Relaxed structures: Pm-3m PrB6(111) on Fm-3m Cu(100)

3 cells of PrB6(111) on 14 of Cu(100), with [10-1] along [01-3]; the film is strained by +4.5% and −3.9% in the plane and +0.0% along its normal. The learned potential PET-MAD placed the film on the substrate, for up to three pairs of terminations. DFT then relaxed up to 6 Å on each side of the interface, with the rest of the substrate held and the rest of the film rigid, and the same atoms of each slab alone.

The interface (90 B, 98 Cu and 15 Pr atoms), relaxed in r2SCAN+rVV10:
203
Lattice="2.5239 5.0479 0 -15.1436 5.0479 0 0 0 35.84" pbc="T T F"
Cu -5.048 2.523 6.585
Cu -2.524 2.523 6.585
Cu 0 2.523 6.585
Cu -12.62 5.047 6.585
Cu -10.096 5.047 6.585
Cu -7.572 5.047 6.585
Cu -5.048 5.047 6.585
Cu -2.524 5.047 6.585
Cu 0 5.047 6.585
Cu 2.524 5.047 6.585
Cu -12.62 7.571 6.585
Cu -10.096 7.571 6.585
Cu -7.572 7.571 6.585
Cu -5.048 7.571 6.585
Cu -1.263 1.261 8.303
Cu -8.834 3.784 8.303
Cu -6.311 3.785 8.303
Cu -3.787 3.785 8.303
Cu -1.263 3.785 8.303
Cu 1.261 3.784 8.303
Cu -13.882 6.308 8.303
Cu -11.358 6.308 8.303
Cu -8.834 6.308 8.303
Cu -6.311 6.308 8.303
Cu -3.787 6.308 8.303
Cu -1.263 6.308 8.303
Cu -11.358 8.832 8.303
Cu -8.834 8.832 8.303
Cu 0.001 0.001 10.081
Cu -7.571 2.525 10.081
Cu -5.047 2.525 10.081
Cu -2.523 2.525 10.081
Cu 0.001 2.525 10.081
Cu -12.619 5.049 10.081
Cu -10.095 5.049 10.081
Cu -7.571 5.049 10.081
Cu -5.047 5.049 10.081
Cu -2.523 5.049 10.081
Cu 0.001 5.049 10.081
Cu -12.619 7.573 10.081
Cu -10.095 7.573 10.081
Cu -7.571 7.573 10.081
Cu -3.786 1.262 11.835
Cu -1.262 1.262 11.835
Cu -11.358 3.786 11.835
Cu -8.834 3.786 11.835
Cu -6.31 3.786 11.835
Cu -3.786 3.786 11.835
Cu -1.262 3.786 11.835
Cu 1.262 3.786 11.835
Cu -13.882 6.31 11.835
Cu -11.358 6.31 11.835
Cu -8.834 6.31 11.835
Cu -6.31 6.31 11.835
Cu -3.786 6.31 11.835
Cu -11.358 8.834 11.835
Cu -5.037 5.041 13.549
Cu -7.562 2.534 13.591
Cu -5.046 2.529 13.62
Cu -2.524 2.519 13.615
Cu -0.01 2.523 13.63
Cu -2.515 5.01 13.586
Cu 0.01 5.028 13.607
Cu -12.614 5.054 13.622
Cu -10.116 5.074 13.581
Cu -7.581 5.056 13.554
Cu -12.616 7.574 13.634
Cu -10.099 7.592 13.603
Cu -7.577 7.604 13.609
Cu -12.623 10.083 13.631
Cu -8.839 3.868 15.327
Cu -6.308 3.87 15.333
Cu -3.778 6.24 15.315
Cu -8.826 6.323 15.313
Cu -6.303 6.277 15.278
Cu -1.275 6.272 15.304
Cu -1.294 1.255 15.429
Cu -11.329 3.833 15.411
Cu -3.826 3.826 15.413
Cu -1.292 3.761 15.442
Cu 1.254 3.788 15.427
Cu -13.889 6.306 15.351
Cu -11.315 6.319 15.447
Cu -11.316 8.803 15.427
Cu -5.048 7.532 16.858
Cu -5.25 2.588 17.043
Cu -2.783 2.47 17.134
Cu -7.561 5.112 17.118
Cu -7.385 7.602 17.051
Cu -0.07 2.506 17.175
Cu -12.654 5.067 17.166
Cu -2.454 5.098 17.168
Cu -9.843 7.535 17.197
Cu -12.566 7.574 17.164
Cu -12.596 10.081 17.161
Cu -10.09 5.027 17.329
Cu 0.012 5.042 17.258
Cu -4.96 5.094 17.61
B -8.84 6.201 18.723
B 0.462 1.235 18.846
B -2.881 6.329 18.815
B -1.128 6.254 18.799
B -4.485 2.722 18.911
B 1.249 2.751 18.857
B -12.962 6.335 18.91
B -7.121 6.338 18.87
B -8.165 7.756 18.924
Pr -7.829 3.452 19.505
Pr -1.735 3.398 19.554
Pr -11.177 8.538 19.578
B -4.81 4.087 19.817
B -9.994 5.598 19.789
B -5.862 5.625 19.789
B 0.074 5.568 19.816
B -4.066 5.701 19.806
B -0.688 0.597 19.861
B -10.83 4.07 19.874
B 1.049 4.084 19.865
B -11.757 5.617 19.855
B -5.78 4.585 21.224
B -1.633 1.09 21.29
B -11.689 4.621 21.305
B -9.929 4.628 21.289
B 0.121 4.586 21.293
B 1.872 4.645 21.324
B -4.016 4.675 21.269
B -10.858 6.147 21.276
B -5.003 6.145 21.257
Pr -4.644 1.763 21.596
Pr -8.044 6.779 21.64
Pr -13.913 6.8 21.682
B -8.708 3.93 22.228
B -2.812 3.951 22.227
B -5.223 7.477 22.247
B -1.855 2.433 22.261
B -6.938 3.977 22.252
B -1.049 3.982 22.283
B -11.085 7.484 22.264
B -12.066 8.984 22.261
B -10.311 9.047 22.303
B -8.671 2.92 23.666
B -2.79 2.927 23.666
B -6.909 2.968 23.693
B -1.029 2.97 23.71
B -7.872 4.473 23.673
B -1.989 4.473 23.685
B -12.032 7.962 23.68
B -10.276 8.018 23.718
B -11.241 9.512 23.707
Pr -10.928 5.14 24.143
Pr -5.039 5.14 24.143
Pr 0.85 5.14 24.143
B -5.694 2.269 24.64
B 0.196 2.269 24.64
B -9.059 7.317 24.64
B -3.947 2.304 24.664
B -13.98 5.816 24.656
B -8.091 5.816 24.656
B -2.202 5.816 24.656
B -13.201 7.352 24.664
B -7.312 7.352 24.664
B 0.24 1.256 26.086
B -4.862 2.802 26.093
B 1.027 2.802 26.093
B -13.146 6.343 26.103
B -9.015 6.304 26.086
B -7.257 6.343 26.103
B -3.126 6.304 26.086
B -1.368 6.343 26.103
B -8.227 7.85 26.093
Pr -7.846 3.439 26.499
Pr -1.957 3.439 26.499
Pr -11.211 8.487 26.499
B -11.907 5.64 27.049
B -6.017 5.64 27.049
B -0.128 5.64 27.049
B -0.922 0.63 27.085
B -10.954 4.156 27.074
B -5.065 4.156 27.074
B 0.825 4.156 27.074
B -10.177 5.678 27.085
B -4.287 5.678 27.085
B -11.876 4.648 28.533
B -5.987 4.648 28.533
B -0.098 4.648 28.533
B -1.841 1.114 28.551
B -10.161 4.685 28.569
B -4.272 4.685 28.569
B 1.617 4.685 28.569
B -11.095 6.162 28.551
B -5.206 6.162 28.551
Pr -4.816 1.743 28.854
Pr -14.07 6.791 28.854
Pr -8.181 6.791 28.854
B -2.088 2.565 29.27
B -8.861 3.929 29.273
B -2.972 3.929 29.273
B -7.257 3.992 29.272
B -1.368 3.992 29.272
B -11.343 7.613 29.27
B -5.453 7.613 29.27
B -12.226 8.977 29.273
B -10.622 9.04 29.272

The strained slab of Pm-3m PrB6(111) alone (90 B and 15 Pr atoms), relaxed in r2SCAN+rVV10:
105
Lattice="2.5239 5.0479 0 -15.1436 5.0479 0 0 0 24" pbc="T T F"
B 0.597 1.243 6.875
B -3.682 1.321 6.885
B -4.558 2.688 6.887
B 1.331 2.688 6.887
B -8.658 6.291 6.875
B -2.768 6.291 6.875
B -12.936 6.369 6.885
B -7.047 6.369 6.885
B -7.923 7.736 6.887
Pr -7.75 3.5 7.379
Pr -1.861 3.501 7.379
Pr -11.115 8.549 7.379
B -11.649 5.612 7.63
B -5.76 5.612 7.63
B 0.129 5.612 7.63
B -0.657 0.609 7.674
B -10.71 4.118 7.658
B -4.82 4.118 7.658
B 1.069 4.118 7.658
B -9.912 5.657 7.674
B -4.022 5.657 7.674
B -1.599 1.108 9.109
B -11.644 4.611 9.097
B -5.755 4.611 9.097
B 0.134 4.611 9.097
B -9.89 4.652 9.141
B -4.001 4.652 9.141
B 1.889 4.652 9.141
B -10.854 6.156 9.109
B -4.964 6.156 9.109
Pr -4.684 1.794 9.657
Pr -13.939 6.841 9.656
Pr -8.05 6.841 9.657
B -1.821 2.442 10.095
B -8.68 3.95 10.089
B -6.91 4.001 10.107
B -2.791 3.95 10.089
B -1.021 4.001 10.107
B -11.076 7.49 10.095
B -5.186 7.49 10.095
B -12.046 8.998 10.089
B -10.275 9.049 10.107
B -8.633 2.934 11.517
B -2.743 2.934 11.517
B -6.87 2.98 11.541
B -0.981 2.98 11.541
B -7.838 4.483 11.528
B -1.949 4.483 11.528
B -11.998 7.982 11.517
B -10.236 8.028 11.541
B -11.203 9.531 11.528
Pr -10.887 5.15 11.99
Pr -4.998 5.15 11.99
Pr 0.891 5.15 11.99
B -5.653 2.279 12.487
B -3.906 2.314 12.511
B 0.237 2.279 12.487
B -13.939 5.826 12.503
B -8.05 5.826 12.503
B -2.161 5.826 12.503
B -9.018 7.327 12.487
B -13.16 7.362 12.511
B -7.271 7.362 12.511
B 0.281 1.266 13.933
B -4.821 2.812 13.939
B 1.068 2.812 13.939
B -8.974 6.314 13.933
B -3.085 6.314 13.933
B -8.186 7.86 13.939
B -3.851 1.305 13.95
B -13.105 6.353 13.95
B -7.216 6.353 13.95
Pr -7.805 3.449 14.346
Pr -1.916 3.449 14.346
Pr -11.17 8.497 14.346
B -0.881 0.64 14.932
B -10.913 4.166 14.921
B -5.024 4.166 14.921
B 0.866 4.166 14.921
B -11.866 5.65 14.896
B -5.976 5.65 14.896
B -0.087 5.65 14.896
B -10.136 5.688 14.932
B -4.246 5.688 14.932
B -1.8 1.124 16.397
B -11.835 4.658 16.379
B -10.12 4.694 16.415
B -5.946 4.658 16.379
B -4.231 4.694 16.415
B -0.057 4.658 16.379
B 1.658 4.695 16.415
B -11.054 6.172 16.397
B -5.165 6.172 16.397
Pr -4.775 1.753 16.701
Pr -14.029 6.801 16.701
Pr -8.14 6.801 16.701
B -2.047 2.575 17.116
B -8.82 3.939 17.12
B -2.931 3.939 17.12
B -7.216 4.002 17.119
B -1.327 4.002 17.119
B -11.302 7.623 17.116
B -5.412 7.623 17.116
B -12.185 8.987 17.12
B -10.581 9.05 17.119
